Relaxed structures from a DFT study of the gas-phase ligand exchange RhF6 + Al(CH3)2Cl → RhClF5 + Al(CH3)2F

They can include metastable forms and fragments. Learned potentials proposed many of the starting structures.

The products' complex (1 Al, 2 C, 1 Cl, 6 F, 6 H and 1 Rh atoms, quartet), relaxed in ωB97X-D3(BJ):
17
pbc="F F F"
Rh -0.716 -0.395 -2.307
F 0.151 1.18 -1.486
F 0.925 -0.894 -2.893
F -0.082 -1.051 -0.471
F -1.482 -1.949 -2.886
F 2.279 0.478 0.065
F -2.226 0.105 -1.425
Al 0.625 0.481 0.203
C 1.085 -1.22 2.167
H 1.685 -0.53 2.765
H 0.053 -1.423 2.462
H 1.597 -1.916 1.499
C -0.475 1.485 1.437
H -1.46 1.004 1.557
H -0.652 2.498 1.037
H -0.025 1.591 2.435
Cl -1.28 0.554 -4.16

The reactants' complex (1 Al, 2 C, 1 Cl, 6 F, 6 H and 1 Rh atoms, quartet), relaxed in ωB97X-D3(BJ):
17
pbc="F F F"
Rh -0.288 -0.796 -2.282
F 0.137 1.017 -1.621
F -1.989 -0.242 -2.47
F -0.711 -2.515 -2.701
F -0.652 -0.896 -0.317
F 0.105 -0.512 -4.03
F 1.413 -1.235 -1.868
Al -0.174 0.801 0.227
C -0.836 -0.397 2.485
H -1.823 -0.724 2.149
H -0.769 0.488 3.121
H -0.012 -1.115 2.487
C 1.593 1.001 0.981
H 2.155 0.055 0.911
H 1.583 1.316 2.035
H 2.151 1.758 0.406
Cl -1.882 1.997 0.486
